Relaxed structures from a DFT study of Cl substituting for Si at the coincidence interface of Si-terminated NiSi2(111) with Ti-terminated TiN(111)

They can include metastable forms and reference structures, such as a clean host or a free molecule. Learned potentials proposed many of the starting structures, and made any amorphous part.

A periodic cell (ClN36Ni35Si69Ti48), relaxed in r2SCAN with the first 45 atoms held:
189
Lattice="9.52 3.2978 0 -7.616 6.5957 0 0 0 25.4853" pbc="T T T"
N 3.16 1.16 19.832
N 0.298 1.735 19.925
N 5.089 3.35 19.925
N -3.524 4.99 19.925
N -2.553 2.259 19.969
N 7.909 2.808 19.999
N 2.236 3.923 19.963
N -0.642 4.45 19.999
N -6.387 5.575 19.963
N 4.115 6.116 19.999
N 1.256 6.656 20.042
N -1.602 7.174 19.963
Ti 4.713 1.685 20.968
Ti 1.928 2.243 20.968
Ti -4.779 6.147 20.968
Ti -0.06 0.109 21.111
Ti 3.859 4.474 21.111
Ti -1.936 5.493 21.111
Ti -0.968 2.774 21.222
Ti -3.791 3.374 21.222
Ti 6.621 3.927 21.222
Ti 0.981 4.978 21.207
Ti 2.846 7.258 21.207
Ti -0.061 7.733 21.207
Si 1.123 2.339 23.24
Si 5.199 2.334 23.24
Si -4.46 5.403 23.24
Si 2.999 5.609 23.225
Si -0.523 5.67 23.225
Si 1.291 8.69 23.225
Si -2.553 2.259 23.274
Ni 3.16 1.16 23.7
Ni -0.689 1.115 23.899
Ni -2.493 4.446 23.899
Ni 5.044 4.515 23.899
Ni 1.221 4.475 24.158
Ni 3.162 7.718 24.158
Ni -0.617 7.777 24.158
Si -0.659 3.339 24.746
Si 3.171 3.349 24.654
Si 6.956 3.378 24.746
Si -6.358 6.672 24.654
Si -2.567 6.651 24.654
Si 5.086 6.657 24.746
Si 1.256 6.656 24.872
Si 3.149 1.101 0.645
Si -0.662 1.094 0.752
Si -2.554 4.392 0.751
Si 5.047 4.404 0.755
Si 1.245 4.399 0.899
Si -0.66 7.68 0.899
Si 3.14 7.686 0.906
Ni -6.369 6.63 1.549
Ni -2.607 6.556 1.546
Ni -0.679 3.265 1.589
Ni 3.177 3.258 1.552
Ni 6.947 3.311 1.586
Ni 5.084 6.577 1.595
Ni 1.235 6.581 1.699
Si 5.055 2.15 2.33
Si -4.496 5.48 2.35
Si 3.161 5.46 2.349
Si 1.249 2.189 2.356
Si -0.687 5.462 2.366
Si 6.96 5.469 2.378
Si 1.248 8.798 2.357
Si -0.679 3.212 3.916
Si 3.15 3.197 3.892
Si 6.944 3.212 3.906
Si -2.611 6.488 3.889
Si 5.053 6.514 3.915
Si -6.388 6.552 3.891
Si 1.223 6.513 3.97
Ni 5.053 2.061 4.649
Ni 1.23 2.143 4.701
Ni -4.533 5.404 4.688
Ni -0.696 5.403 4.693
Ni 3.142 5.402 4.66
Ni 6.955 5.391 4.698
Ni 1.243 8.719 4.678
Si -2.612 4.302 5.422
Si 5.033 4.264 5.373
Si -0.657 0.993 5.479
Si 1.226 4.323 5.487
Si -4.492 7.597 5.469
Si -0.659 7.595 5.478
Si 3.111 7.581 5.503
Si 1.212 2.045 7.048
Si 5.012 1.984 7
Si 3.098 5.339 6.996
Si 6.939 5.316 6.997
Si -4.54 5.367 7.044
Si -0.716 5.362 7.034
Si 1.245 8.63 7.029
Ni 5.001 4.193 7.609
Ni -2.63 4.237 7.69
Ni -0.677 0.895 7.796
Ni 1.213 4.285 7.822
Ni -4.518 7.539 7.769
Ni -0.663 7.53 7.794
Ni 3.091 7.508 7.849
Si -0.715 3.129 8.444
Si 6.91 3.109 8.544
Si 5.023 6.386 8.475
Si -2.642 6.435 8.612
Si 3.029 3.045 8.694
Si 1.179 6.442 8.711
Si -6.325 6.436 8.761
Si 4.932 4.08 9.783
Si -2.656 4.117 10
Si -0.681 0.81 10.122
Si 1.166 4.21 10.183
Si 3.107 7.444 10.19
Si -0.736 7.461 10.191
Ni -0.754 3.06 10.653
Ni 5.012 6.172 10.732
Ni 6.854 3.113 10.838
Ni -2.511 6.166 10.861
Ni 2.954 3.176 11.108
Ni -6.465 6.237 11.124
Ni 1.165 6.404 11.076
Si -4.429 4.951 11.612
Si 0.848 1.929 11.724
Si -0.697 5.114 11.699
Si 3.04 5.386 11.746
Si 7.058 5.413 11.723
Si 1.093 8.643 11.672
Cl -3.709 7.816 11.773
Si 5.085 4.001 12.009
Ti -0.935 2.858 13.681
Ti 5.643 6.618 13.706
Ti 2.789 7.264 13.695
Ti 0.019 0.108 13.77
Ti 6.703 3.926 13.833
Ti 0.976 5.09 13.77
Ti -1.94 5.572 13.825
Ti -4.813 6.122 13.779
Ti -0.001 7.766 13.776
Ti 4.783 1.794 13.869
Ti 1.911 2.33 13.891
Ti 3.761 4.498 13.963
N 0.635 3.408 14.949
N -2.252 3.918 14.899
N -5.111 4.482 14.932
N -3.203 6.691 14.928
N 1.572 0.656 14.967
N -1.248 1.21 14.954
N 6.354 2.274 14.991
N 3.51 2.822 15.036
N 5.401 5.029 15.017
N 2.507 5.638 15.028
N -0.327 6.116 14.959
N 1.559 8.332 14.964
Ti 3.169 1.165 16.182
Ti 0.298 1.738 16.182
Ti -2.539 2.303 16.177
Ti 7.922 2.83 16.186
Ti 5.077 3.385 16.235
Ti 2.212 3.941 16.227
Ti -0.641 4.468 16.166
Ti -3.498 5.031 16.159
Ti -6.366 5.589 16.167
Ti 4.119 6.162 16.199
Ti 1.244 6.679 16.215
Ti -1.596 7.211 16.19
N 1.884 2.281 17.45
N -4.78 6.101 17.435
N -0.03 0.07 17.457
N 4.764 1.718 17.455
N -0.965 2.824 17.464
N -3.812 3.373 17.46
N 6.666 3.933 17.475
N 3.802 4.504 17.477
N 0.937 5.032 17.476
N -1.904 5.549 17.451
N 2.831 7.231 17.47
N -0.011 7.765 17.473
Ti 1.561 0.612 18.681
Ti -1.281 1.163 18.745
Ti 6.365 2.262 18.741
Ti 3.48 2.829 18.693
Ti 0.604 3.39 18.738
Ti -2.232 3.916 18.738
Ti -5.102 4.442 18.73
Ti -3.176 6.651 18.68
Ti 5.382 5.018 18.753
Ti 2.52 5.572 18.775
Ti -0.324 6.113 18.768
Ti 1.571 8.303 18.771

A periodic cell (ClN36Ni35Si69Ti48), relaxed in r2SCAN with the first 45 atoms held:
189
Lattice="9.52 3.2978 0 -7.616 6.5957 0 0 0 25.4853" pbc="T T T"
N 3.16 1.16 19.832
N 0.298 1.735 19.925
N 5.089 3.35 19.925
N -3.524 4.99 19.925
N -2.553 2.259 19.969
N 7.909 2.808 19.999
N 2.236 3.923 19.963
N -0.642 4.45 19.999
N -6.387 5.575 19.963
N 4.115 6.116 19.999
N 1.256 6.656 20.042
N -1.602 7.174 19.963
Ti 4.713 1.685 20.968
Ti 1.928 2.243 20.968
Ti -4.779 6.147 20.968
Ti -0.06 0.109 21.111
Ti 3.859 4.474 21.111
Ti -1.936 5.493 21.111
Ti -0.968 2.774 21.222
Ti -3.791 3.374 21.222
Ti 6.621 3.927 21.222
Ti 0.981 4.978 21.207
Ti 2.846 7.258 21.207
Ti -0.061 7.733 21.207
Si 1.123 2.339 23.24
Si 5.199 2.334 23.24
Si -4.46 5.403 23.24
Si 2.999 5.609 23.225
Si -0.523 5.67 23.225
Si 1.291 8.69 23.225
Si -2.553 2.259 23.274
Ni 3.16 1.16 23.7
Ni -0.689 1.115 23.899
Ni -2.493 4.446 23.899
Ni 5.044 4.515 23.899
Ni 1.221 4.475 24.158
Ni 3.162 7.718 24.158
Ni -0.617 7.777 24.158
Si -0.659 3.339 24.746
Si 3.171 3.349 24.654
Si 6.956 3.378 24.746
Si -6.358 6.672 24.654
Si -2.567 6.651 24.654
Si 5.086 6.657 24.746
Si 1.256 6.656 24.872
Si 3.171 1.152 0.638
Si -0.633 1.141 0.747
Si -2.527 4.45 0.746
Si 5.082 4.453 0.746
Si 1.277 4.451 0.9
Si -0.622 7.743 0.9
Si 3.178 7.732 0.898
Ni 3.221 3.322 1.545
Ni -2.58 6.635 1.528
Ni -6.335 6.674 1.536
Ni -0.654 3.321 1.591
Ni 6.987 3.381 1.59
Ni 5.128 6.628 1.583
Ni 1.282 6.638 1.697
Si 5.103 2.23 2.338
Si 1.294 2.251 2.312
Si -4.448 5.537 2.325
Si -0.659 5.538 2.33
Si -2.525 2.241 2.407
Si 3.215 5.528 2.352
Si 1.284 8.861 2.354
Si -0.623 3.325 3.91
Si 3.236 3.317 3.884
Si 7.015 3.348 3.914
Si -6.322 6.642 3.871
Si -2.55 6.623 3.862
Si 5.128 6.617 3.909
Si 1.299 6.623 3.96
Ni 1.316 2.246 4.622
Ni -4.447 5.507 4.643
Ni -0.652 5.542 4.63
Ni 5.148 2.208 4.663
Ni 3.23 5.516 4.672
Ni 1.3 8.831 4.673
Ni -2.502 2.231 4.758
Si -0.567 1.123 5.432
Si 3.213 1.112 5.4
Si 1.274 4.446 5.363
Si 5.112 4.401 5.474
Si -2.526 4.455 5.453
Si -0.575 7.708 5.485
Si 3.193 7.722 5.47
Si 1.331 2.213 6.959
Si 5.183 2.162 7
Si -4.414 5.515 6.996
Si -0.624 5.545 6.997
Si 3.201 5.527 7.016
Si 1.337 8.779 7.029
Si -2.468 2.227 7.069
Ni 1.269 4.451 7.594
Ni -0.518 1.075 7.707
Ni -2.507 4.47 7.748
Ni -4.358 7.69 7.659
Ni 5.104 4.381 7.792
Ni -0.549 7.687 7.828
Ni 3.205 7.715 7.789
Si 3.214 3.259 8.272
Si -0.588 3.322 8.494
Si 7.058 3.315 8.478
Si 5.136 6.62 8.47
Si 1.349 6.536 8.713
Si -6.154 6.625 8.672
Si -2.529 6.688 8.708
Si -0.47 1.073 9.974
Cl 2.097 3.46 10.071
Si -2.399 4.502 10.08
Si 3.258 7.636 10.142
Si 5.183 4.347 10.175
Si -0.476 7.645 10.174
Ni 7.199 3.351 10.703
Ni 5.261 6.58 10.68
Ni -0.669 3.233 10.786
Ni -6.199 6.454 11.023
Ni -2.375 6.666 11.079
Ni 1.406 6.637 11.151
Si -2.496 2.185 11.664
Si 5.526 2.321 11.651
Ni 3.55 3.365 11.734
Si -4.147 5.249 11.697
Si -0.515 5.401 11.655
Si 1.337 8.839 11.679
Si 3.169 1.104 11.823
Si 3.494 5.708 11.814
Si 0.613 1.78 11.964
Ti -0.945 2.834 13.729
Ti 6.671 3.857 13.727
Ti 0.952 5.044 13.715
Ti 5.631 6.656 13.673
Ti -0.03 7.74 13.711
Ti -1.961 5.575 13.795
Ti 2.77 7.236 13.788
Ti 0 0.068 13.874
Ti 4.701 1.715 13.87
Ti 1.944 2.272 13.917
Ti 3.792 4.456 13.936
Ti -4.824 6.13 13.9
N -1.296 1.177 14.935
N -2.263 3.908 14.895
N 5.41 5.006 14.936
N -0.337 6.098 14.942
N 1.556 0.641 15.045
N 6.341 2.246 14.987
N 0.617 3.387 14.957
N -5.124 4.437 14.961
N 2.509 5.587 14.986
N -3.213 6.645 15.001
N 1.524 8.295 14.995
N 3.502 2.821 15.072
Ti -2.561 2.273 16.15
Ti 3.162 1.158 16.234
Ti 0.28 1.726 16.209
Ti 7.91 2.81 16.19
Ti 5.083 3.37 16.217
Ti 2.19 3.933 16.218
Ti -0.656 4.454 16.159
Ti -3.512 4.985 16.178
Ti -6.38 5.558 16.216
Ti 4.113 6.122 16.197
Ti 1.238 6.654 16.204
Ti -1.598 7.19 16.184
N -0.044 0.059 17.468
N 4.768 1.712 17.458
N 1.872 2.276 17.462
N -0.98 2.82 17.463
N -3.819 3.355 17.465
N 6.657 3.924 17.468
N 3.799 4.485 17.472
N 0.928 5.019 17.471
N -1.909 5.54 17.451
N -4.783 6.083 17.456
N 2.823 7.205 17.475
N -0.018 7.75 17.471
Ti 1.552 0.606 18.693
Ti -1.288 1.16 18.746
Ti 6.36 2.259 18.738
Ti 3.479 2.828 18.694
Ti 0.603 3.387 18.739
Ti -2.233 3.909 18.739
Ti -5.106 4.432 18.738
Ti -3.176 6.644 18.688
Ti 5.38 5.015 18.75
Ti 2.518 5.568 18.775
Ti -0.324 6.107 18.769
Ti 1.565 8.296 18.774

A periodic cell (ClN36Ni35Si69Ti48), relaxed in r2SCAN with the first 45 atoms held:
189
Lattice="9.52 3.2978 0 -7.616 6.5957 0 0 0 25.4853" pbc="T T T"
N 3.16 1.16 19.832
N 0.298 1.735 19.925
N 5.089 3.35 19.925
N -3.524 4.99 19.925
N -2.553 2.259 19.969
N 7.909 2.808 19.999
N 2.236 3.923 19.963
N -0.642 4.45 19.999
N -6.387 5.575 19.963
N 4.115 6.116 19.999
N 1.256 6.656 20.042
N -1.602 7.174 19.963
Ti 4.713 1.685 20.968
Ti 1.928 2.243 20.968
Ti -4.779 6.147 20.968
Ti -0.06 0.109 21.111
Ti 3.859 4.474 21.111
Ti -1.936 5.493 21.111
Ti -0.968 2.774 21.222
Ti -3.791 3.374 21.222
Ti 6.621 3.927 21.222
Ti 0.981 4.978 21.207
Ti 2.846 7.258 21.207
Ti -0.061 7.733 21.207
Si 1.123 2.339 23.24
Si 5.199 2.334 23.24
Si -4.46 5.403 23.24
Si 2.999 5.609 23.225
Si -0.523 5.67 23.225
Si 1.291 8.69 23.225
Si -2.553 2.259 23.274
Ni 3.16 1.16 23.7
Ni -0.689 1.115 23.899
Ni -2.493 4.446 23.899
Ni 5.044 4.515 23.899
Ni 1.221 4.475 24.158
Ni 3.162 7.718 24.158
Ni -0.617 7.777 24.158
Si -0.659 3.339 24.746
Si 3.171 3.349 24.654
Si 6.956 3.378 24.746
Si -6.358 6.672 24.654
Si -2.567 6.651 24.654
Si 5.086 6.657 24.746
Si 1.256 6.656 24.872
Si 3.129 1.182 0.643
Si 5.024 4.491 0.75
Si -0.686 1.181 0.752
Si -2.578 4.484 0.753
Si 1.216 4.493 0.905
Si -0.679 7.785 0.9
Si 3.115 7.786 0.903
Ni 3.155 3.358 1.538
Ni -2.627 6.672 1.548
Ni -0.715 3.364 1.597
Ni 6.916 3.429 1.586
Ni -6.395 6.732 1.55
Ni 5.052 6.681 1.589
Ni 1.214 6.693 1.699
Si 1.225 2.312 2.346
Si 5.028 2.28 2.343
Si -4.517 5.597 2.338
Si 3.135 5.569 2.347
Si -2.605 2.299 2.4
Si -0.715 5.583 2.359
Si 1.209 8.921 2.355
Si -0.739 3.409 3.923
Si 3.113 3.395 3.879
Si 6.885 3.442 3.913
Si -2.644 6.704 3.89
Si 4.992 6.714 3.913
Si -6.432 6.75 3.893
Si 1.177 6.723 3.969
Ni -2.654 2.334 4.738
Ni 5.012 2.301 4.671
Ni 1.191 2.36 4.676
Ni -4.563 5.619 4.663
Ni -0.736 5.614 4.678
Ni 3.086 5.591 4.656
Ni 1.17 8.951 4.669
Si -0.717 1.254 5.438
Si 3.058 7.809 5.423
Si 3.083 1.231 5.452
Si 1.169 4.541 5.497
Si 4.961 4.497 5.469
Si -2.653 4.555 5.461
Si -0.72 7.816 5.482
Si 4.95 2.324 7.029
Si -2.692 2.374 7.045
Si 1.168 2.371 7.032
Si 3.022 5.624 7
Si -4.585 5.678 7.015
Si -0.767 5.667 7.026
Si 1.139 8.972 7.005
Ni -0.754 1.288 7.719
Ni 3.054 1.26 7.728
Ni 2.996 7.837 7.695
Ni 4.885 4.538 7.774
Ni -2.667 4.615 7.751
Ni 1.138 4.58 7.839
Ni -0.748 7.832 7.811
Si 4.936 6.802 8.448
Si -0.798 3.482 8.531
Si 6.843 3.472 8.454
Si -6.425 6.782 8.597
Si 1.132 6.762 8.645
Si 2.993 3.341 8.738
Si -2.755 6.824 8.765
Si -0.811 1.297 10.026
Si 2.968 7.868 10.002
Si 4.824 4.484 10.093
Si -2.704 4.657 10.12
Si 1.128 4.545 10.188
Si -0.765 7.86 10.17
Ni 4.967 6.644 10.634
Ni 6.827 3.519 10.677
Ni -0.825 3.506 10.775
Ni -6.662 6.737 10.833
Ni 1.152 6.773 11.023
Ni 2.897 3.391 11.145
Ni -2.575 6.839 11.137
Si -2.632 2.319 11.644
Si 3.025 5.594 11.612
Si 2.982 1.095 11.7
Si 0.798 2.272 11.679
Si 5.053 2.625 11.668
Si -0.72 5.642 11.662
Si 0.994 9.036 11.666
Cl -4.998 4.642 12.296
Ti -0.943 2.836 13.728
Ti 6.672 3.844 13.668
Ti 0.973 5.024 13.697
Ti 0.033 7.691 13.735
Ti 0.024 0.081 13.81
Ti -3.822 3.31 13.828
Ti 3.801 4.414 13.791
Ti 2.84 7.181 13.784
Ti 4.731 1.639 13.864
Ti 1.935 2.27 13.874
Ti -1.896 5.559 13.862
Ti -4.731 6.173 13.913
N -1.273 1.159 14.894
N 6.365 2.228 14.924
N 5.402 4.967 14.932
N 1.584 0.624 15.011
N 3.517 2.803 15.002
N 0.63 3.378 14.953
N -2.231 3.89 14.95
N -5.095 4.444 15.047
N 2.542 5.544 14.965
N -0.306 6.077 14.976
N -3.162 6.623 15.05
N 1.573 8.303 14.95
Ti 3.171 1.162 16.218
Ti 0.297 1.711 16.182
Ti -2.532 2.237 16.16
Ti 7.919 2.802 16.156
Ti 5.095 3.356 16.173
Ti 2.216 3.911 16.192
Ti -0.631 4.433 16.18
Ti -3.481 4.982 16.224
Ti -6.378 5.554 16.212
Ti 4.12 6.086 16.199
Ti 1.264 6.65 16.194
Ti -1.573 7.2 16.2
N 1.882 2.27 17.449
N -0.034 0.053 17.455
N 4.776 1.709 17.453
N -0.969 2.802 17.463
N -3.81 3.337 17.469
N 6.663 3.904 17.458
N 3.809 4.467 17.458
N 0.952 5.011 17.467
N -1.888 5.535 17.466
N -4.774 6.085 17.457
N 2.837 7.198 17.468
N 0.004 7.747 17.467
Ti 1.559 0.605 18.688
Ti -1.279 1.151 18.737
Ti 6.368 2.257 18.735
Ti 3.486 2.826 18.686
Ti 0.609 3.38 18.735
Ti -5.104 4.428 18.741
Ti 5.384 5.006 18.745
Ti -3.168 6.643 18.694
Ti -2.227 3.9 18.752
Ti 2.522 5.564 18.771
Ti -0.319 6.104 18.767
Ti 1.569 8.294 18.77

A periodic cell (ClN36Ni35Si69Ti48), relaxed in r2SCAN with the first 45 atoms held:
189
Lattice="9.52 3.2978 0 -7.616 6.5957 0 0 0 25.4853" pbc="T T T"
N 3.16 1.16 19.832
N 0.298 1.735 19.925
N 5.089 3.35 19.925
N -3.524 4.99 19.925
N -2.553 2.259 19.969
N 7.909 2.808 19.999
N 2.236 3.923 19.963
N -0.642 4.45 19.999
N -6.387 5.575 19.963
N 4.115 6.116 19.999
N 1.256 6.656 20.042
N -1.602 7.174 19.963
Ti 4.713 1.685 20.968
Ti 1.928 2.243 20.968
Ti -4.779 6.147 20.968
Ti -0.06 0.109 21.111
Ti 3.859 4.474 21.111
Ti -1.936 5.493 21.111
Ti -0.968 2.774 21.222
Ti -3.791 3.374 21.222
Ti 6.621 3.927 21.222
Ti 0.981 4.978 21.207
Ti 2.846 7.258 21.207
Ti -0.061 7.733 21.207
Si 1.123 2.339 23.24
Si 5.199 2.334 23.24
Si -4.46 5.403 23.24
Si 2.999 5.609 23.225
Si -0.523 5.67 23.225
Si 1.291 8.69 23.225
Si -2.553 2.259 23.274
Ni 3.16 1.16 23.7
Ni -0.689 1.115 23.899
Ni -2.493 4.446 23.899
Ni 5.044 4.515 23.899
Ni 1.221 4.475 24.158
Ni 3.162 7.718 24.158
Ni -0.617 7.777 24.158
Si -0.659 3.339 24.746
Si 3.171 3.349 24.654
Si 6.956 3.378 24.746
Si -6.358 6.672 24.654
Si -2.567 6.651 24.654
Si 5.086 6.657 24.746
Si 1.256 6.656 24.872
Si 3.162 1.149 0.641
Si -2.541 4.449 0.749
Si 5.063 4.453 0.749
Si -0.652 1.143 0.75
Si 1.256 4.452 0.902
Si -0.639 7.74 0.902
Si 3.159 7.736 0.901
Ni 3.197 3.319 1.541
Ni -2.587 6.629 1.543
Ni -6.354 6.683 1.532
Ni -0.674 3.321 1.594
Ni 6.962 3.377 1.593
Ni 5.106 6.633 1.589
Ni 1.261 6.641 1.703
Si 5.073 2.228 2.342
Si 1.27 2.254 2.329
Si -4.471 5.546 2.329
Si -2.548 2.239 2.406
Si -0.67 5.532 2.355
Si 3.19 5.524 2.351
Si 1.265 8.867 2.354
Si -0.657 3.317 3.918
Si 3.19 3.315 3.881
Si 6.971 3.34 3.919
Si -2.571 6.62 3.882
Si 5.091 6.625 3.913
Si -6.356 6.655 3.869
Si 1.265 6.626 3.972
Ni 1.272 2.251 4.644
Ni -4.486 5.53 4.647
Ni 5.086 2.207 4.671
Ni -0.662 5.523 4.674
Ni 3.193 5.515 4.665
Ni 1.271 8.842 4.672
Ni -2.546 2.218 4.751
Si -2.575 4.447 5.433
Si 1.27 4.434 5.439
Si -0.606 1.132 5.461
Si 3.16 1.13 5.453
Si 5.063 4.395 5.477
Si -0.628 7.722 5.463
Si 3.162 7.718 5.464
Si 1.294 2.219 6.994
Si 5.067 2.188 7.023
Si -4.475 5.543 6.996
Si -0.652 5.535 7.012
Si 3.175 5.503 7.006
Si 1.29 8.813 7.016
Si 6.973 5.501 7.056
Ni 3.164 1.119 7.742
Ni 1.285 4.433 7.725
Ni -2.573 4.457 7.706
Ni -0.586 1.097 7.763
Ni 5.035 4.379 7.789
Ni -0.613 7.707 7.771
Ni 3.16 7.706 7.78
Si -0.64 3.335 8.44
Si 6.981 3.309 8.494
Si 5.071 6.609 8.495
Si 1.259 6.602 8.606
Si 3.138 3.22 8.723
Si -6.248 6.617 8.714
Si -2.58 6.67 8.655
Si -2.598 4.42 10
Si 1.314 4.376 10.046
Si -0.576 1.031 10.071
Si 5.01 4.355 10.117
Si -0.631 7.698 10.148
Si 3.175 7.698 10.13
Ni -0.722 3.231 10.648
Ni 7.027 3.37 10.725
Ni 5.045 6.529 10.733
Ni 1.308 6.638 10.895
Ni -2.539 6.696 10.945
Ni 3.102 3.315 11.125
Ni -6.343 6.476 11.098
Si 0.949 2.125 11.646
Si 5.266 2.41 11.648
Si 6.931 5.495 11.635
Si -4.207 5.222 11.694
Si 3.157 5.548 11.661
Si 1.18 8.785 11.659
Si -4.449 7.684 11.779
Cl -0.59 4.874 12.182
Ti -0.935 2.864 13.695
Ti -3.877 3.367 13.705
Ti 6.672 3.869 13.718
Ti 2.786 7.231 13.7
Ti 0.008 0.086 13.804
Ti 3.801 4.428 13.825
Ti -0.013 7.763 13.779
Ti 4.725 1.671 13.904
Ti 1.939 2.278 13.881
Ti 1.006 5.043 13.856
Ti -1.983 5.578 13.878
Ti -4.821 6.134 13.889
N -1.287 1.175 14.907
N -2.255 3.901 14.928
N 5.4 5 14.91
N 1.547 0.646 15.019
N 6.348 2.252 14.975
N 3.504 2.817 15.029
N 0.621 3.389 14.976
N -5.121 4.443 14.953
N 2.566 5.589 14.986
N -0.326 6.098 14.972
N -3.226 6.64 15.038
N 1.555 8.312 14.966
Ti -2.551 2.264 16.138
Ti 3.152 1.164 16.224
Ti 0.278 1.732 16.182
Ti 7.911 2.816 16.176
Ti 5.085 3.373 16.191
Ti 2.218 3.921 16.215
Ti -0.65 4.461 16.198
Ti -3.517 4.986 16.196
Ti -6.38 5.553 16.194
Ti 4.121 6.118 16.171
Ti 1.252 6.664 16.208
Ti -1.59 7.196 16.21
N -0.038 0.062 17.455
N 4.765 1.718 17.457
N 1.871 2.276 17.457
N -0.979 2.812 17.461
N -3.816 3.348 17.463
N 6.658 3.921 17.46
N 3.806 4.484 17.462
N 0.941 5.02 17.474
N -1.906 5.539 17.465
N -4.786 6.087 17.454
N 2.835 7.208 17.469
N -0.007 7.754 17.473
Ti 1.554 0.607 18.688
Ti -1.286 1.159 18.741
Ti 6.363 2.261 18.738
Ti 3.481 2.829 18.691
Ti 0.606 3.385 18.739
Ti -2.233 3.906 18.744
Ti -5.107 4.433 18.736
Ti 5.38 5.013 18.743
Ti -3.175 6.644 18.689
Ti 2.521 5.569 18.77
Ti -0.32 6.109 18.776
Ti 1.567 8.299 18.77
